Relaxed structures: I4/mcm SrS2(001) on Fm-3m SnTe(100)

1 cell of SrS2(001) on 2 of SnTe(100), with [100] along [001]; the film is strained by +3.8% and +3.8% in the plane and −2.0% along its normal. The learned potential PET-MAD placed the film on the substrate, for up to three pairs of terminations. DFT then relaxed up to 6 Å on each side of the interface, with the rest of the substrate held and the rest of the film rigid, and the same atoms of each slab alone.

The interface (20 S, 14 Sn, 10 Sr and 14 Te atoms), relaxed in r2SCAN+rVV10:
58
Lattice="4.4811 4.4811 0 -4.4811 4.4811 0 0 0 53.76" pbc="T T F"
Te 2.231 2.232 7.166
Te 2.231 6.713 7.166
Sn 0 0.02 7.27
Sn 0 4.501 7.27
Sn 2.232 2.244 10.188
Sn 2.232 6.725 10.188
Te -0.016 4.472 10.253
Te 4.465 4.472 10.253
Sn 0 0 13.487
Te -2.241 2.241 13.487
Te 2.24 2.24 13.487
Sn 0 4.481 13.487
Te 0 0 16.656
Sn -2.24 2.24 16.656
Sn 2.24 2.24 16.656
Te 0 4.481 16.656
Sn 0 0 19.825
Te -2.241 2.241 19.825
Te 2.24 2.24 19.825
Sn 0 4.481 19.825
Te -4.47 4.479 22.898
Te 0.01 4.478 22.898
Sn -2.214 2.234 23.138
Sn -2.211 6.717 23.138
Te -2.208 2.228 26.16
Te -2.208 6.71 26.16
Sn -4.444 4.466 26.424
Sn 0.037 4.467 26.423
S -4.443 4.47 28.864
S 0.036 4.469 28.863
Sr -2.192 2.236 29.888
Sr -2.192 6.715 29.891
S 0.065 1.056 32.037
S -1.002 4.48 32.04
S 1.121 4.472 32.037
S 0.056 7.896 32.039
Sr -2.18 2.236 33.842
Sr -2.179 6.715 33.857
S 0.044 3.414 35.719
S -3.361 4.457 35.722
S 3.481 4.497 35.721
S 0.081 5.532 35.724
Sr -2.179 2.234 37.599
Sr -2.18 6.717 37.584
S 0.081 1.051 39.466
S -1 4.497 39.463
S 1.12 4.457 39.464
S 0.044 7.896 39.461
Sr -2.18 2.236 41.326
Sr -2.179 6.715 41.341
S -3.359 4.475 43.145
S 3.479 4.479 43.142
S 0.059 3.418 43.294
S 0.065 5.536 43.296
Sr -2.181 2.236 45.087
Sr -2.179 6.715 45.087
S 0.062 1.043 46.599
S 0.063 7.913 46.606

The strained slab of I4/mcm SrS2(001) alone (20 S and 10 Sr atoms), relaxed in r2SCAN+rVV10:
30
Lattice="4.4811 4.4811 0 -4.4811 4.4811 0 0 0 32" pbc="T T F"
S -3.364 4.475 6.993
S 3.483 4.482 6.998
Sr -2.182 2.239 8.502
Sr -2.181 6.718 8.498
S -1.003 4.481 10.298
S 1.123 4.473 10.297
S 0.066 1.058 10.467
S 0.056 7.894 10.468
Sr -2.18 2.234 12.251
Sr -2.178 6.713 12.267
S 0.044 3.412 14.129
S -3.361 4.455 14.131
S 3.482 4.494 14.131
S 0.082 5.53 14.133
Sr -2.178 2.232 16.009
Sr -2.18 6.715 15.993
S 0.081 1.049 17.875
S -0.999 4.494 17.872
S 1.12 4.455 17.873
S 0.044 7.893 17.87
Sr -2.18 2.234 19.735
Sr -2.178 6.713 19.75
S -3.358 4.473 21.555
S 3.48 4.477 21.552
S 0.06 3.416 21.703
S 0.066 5.534 21.705
Sr -2.18 2.233 23.497
Sr -2.178 6.713 23.497
S 0.063 1.041 25.009
S 0.064 7.91 25.015
